Relaxed structures: Al0.1875Ga0.8125N/In0.25Al0.125Ga0.625N on Al0.1875Ga0.8125N(10−10)

Each layer is strained to the substrate's lattice, and an alloy is one quasirandom cell.

Bulk In0.25Al0.125Ga0.625N, strained in its (10-10) plane (2 Al, 10 Ga, 4 In and 16 N atoms), relaxed in r2SCAN+rVV10:
32
Lattice="10.284 0 0 0 6.334 0 0 -3.167 5.7774" pbc="T T T"
N 0.562 1.558 0.825
N 0.497 4.773 0.8
Ga 3.93 4.752 0.919
N 5.881 4.759 0.872
Ga 8.886 4.757 0.923
Ga 3.873 1.586 0.957
Ga 8.951 1.564 0.951
N 5.791 1.589 1.063
N 3.309 3.189 1.81
In 1.291 -0.021 1.944
In 1.21 3.183 1.918
Ga 6.454 3.171 1.932
N 3.408 -0.016 2.001
Ga 6.386 0.008 1.969
N 8.342 -0.005 1.973
N 8.402 3.16 1.954
N 5.715 0.138 3.811
N 5.931 3.049 3.78
In 3.83 3.153 3.829
N 0.616 0.004 3.927
Al 3.846 0.02 3.876
Ga 8.981 0.007 3.855
Ga 8.981 3.14 3.866
N 0.649 3.158 3.942
Ga 1.246 -1.568 4.843
In 6.413 -1.555 4.841
N 8.499 -1.589 4.831
Ga 1.246 1.563 4.847
Al 6.433 1.577 4.789
N 8.301 1.564 4.818
N 3.217 -1.457 4.882
N 3.183 1.46 4.892

A superlattice of the two layers (10 Al, 46 Ga, 8 In and 64 N atoms), relaxed in r2SCAN:
128
Lattice="10.284 0 0 0 6.334 0 0 0 22.5197" pbc="T T T"
N 5.804 4.749 0.788
Ga 3.785 1.613 0.94
Ga 9.046 1.585 0.899
Ga 3.84 4.72 0.895
Ga 8.992 4.742 0.864
N 0.713 1.59 0.993
N 5.714 1.585 1.034
N 0.665 4.743 0.977
Ga 6.4 3.192 1.837
N 8.348 3.164 1.799
Al 1.269 6.322 1.832
N 3.157 6.314 1.796
Ga 6.41 6.309 1.819
N 8.36 6.331 1.79
Al 1.279 3.178 1.853
N 3.17 3.188 1.9
N 0.648 3.169 3.62
Ga 8.988 3.168 3.639
N 0.66 6.332 3.613
Ga 3.832 6.329 3.636
Ga 8.99 6.331 3.636
Al 3.83 3.174 3.664
N 5.724 3.185 3.66
N 5.78 6.317 3.652
N 3.232 1.615 4.544
Ga 1.277 1.585 4.555
Ga 6.395 1.588 4.562
N 8.351 1.583 4.56
Ga 1.275 4.749 4.562
N 3.226 4.721 4.556
Ga 6.402 4.746 4.59
N 8.355 4.749 4.566
N 0.676 1.582 6.411
Ga 3.816 1.583 6.406
N 5.766 1.585 6.404
Ga 8.994 1.582 6.399
N 5.763 4.75 6.419
N 0.676 4.752 6.415
Ga 3.814 4.752 6.412
Ga 8.997 4.752 6.403
Al 1.268 0.001 7.276
Ga 6.395 0.001 7.334
N 8.342 0 7.319
Al 1.256 3.167 7.28
N 3.146 3.166 7.324
Ga 6.404 3.167 7.333
N 8.353 3.167 7.322
N 3.165 0.002 7.353
N 0.645 -0.001 9.036
Al 3.816 0.001 9.133
N 0.656 3.169 9.053
Ga 3.813 3.168 9.161
N 5.759 3.172 9.167
Ga 8.989 3.169 9.164
N 5.707 6.332 9.157
Ga 8.989 6.332 9.154
Ga 1.267 1.574 9.985
Ga 1.268 4.761 9.989
N 3.226 1.531 10.062
Ga 6.395 1.575 10.065
N 8.33 1.579 10.075
N 3.23 4.805 10.068
Ga 6.391 4.761 10.089
N 8.327 4.755 10.082
N 0.529 1.557 11.736
N 0.528 4.779 11.741
Ga 3.913 1.557 11.899
N 5.848 1.582 11.919
Ga 8.918 1.566 11.931
Ga 3.914 4.783 11.909
Ga 8.915 4.766 11.94
N 5.854 4.758 11.97
N 3.314 3.168 12.73
In 1.289 0.002 12.894
Ga 6.403 0.029 12.942
Ga 6.464 3.147 12.892
In 1.209 3.167 12.855
N 8.416 3.164 12.945
N 3.405 0.005 12.993
N 8.358 0.001 12.972
N 5.932 3.027 14.738
Al 3.857 0.026 14.849
Ga 8.999 0.009 14.839
N 5.727 0.148 14.778
In 3.83 3.148 14.764
Ga 8.999 3.14 14.841
N 0.634 0.008 14.894
N 0.672 3.157 14.9
Ga 1.267 1.565 15.825
Al 6.445 1.575 15.76
N 8.317 1.567 15.794
N 8.512 4.744 15.803
Ga 1.268 4.768 15.811
In 6.422 4.768 15.778
N 3.238 4.872 15.838
N 3.2 1.466 15.858
N 0.527 1.604 17.568
N 5.895 1.589 17.61
N 0.59 4.73 17.584
Ga 3.943 1.584 17.658
Ga 8.914 1.589 17.664
Ga 8.975 4.733 17.688
Ga 3.891 4.753 17.691
N 5.812 4.755 17.785
N 3.329 0.019 18.558
In 1.23 0.015 18.704
Ga 6.471 0.002 18.656
In 1.305 3.151 18.723
N 3.421 3.152 18.725
Ga 6.409 3.171 18.688
N 8.365 3.163 18.7
N 8.423 6.327 18.687
N 5.743 3.294 20.524
N 5.958 6.221 20.506
Al 3.87 3.184 20.583
Ga 8.992 3.174 20.572
In 3.855 6.321 20.582
Ga 8.992 6.308 20.591
N 0.622 3.174 20.721
N 0.661 6.324 20.751
Al 6.445 4.738 21.496
N 8.331 4.73 21.537
Ga 1.267 1.608 21.645
In 6.433 1.612 21.581
N 8.532 1.581 21.551
N 3.224 1.729 21.589
N 3.191 4.605 21.589
Ga 1.27 4.724 21.65
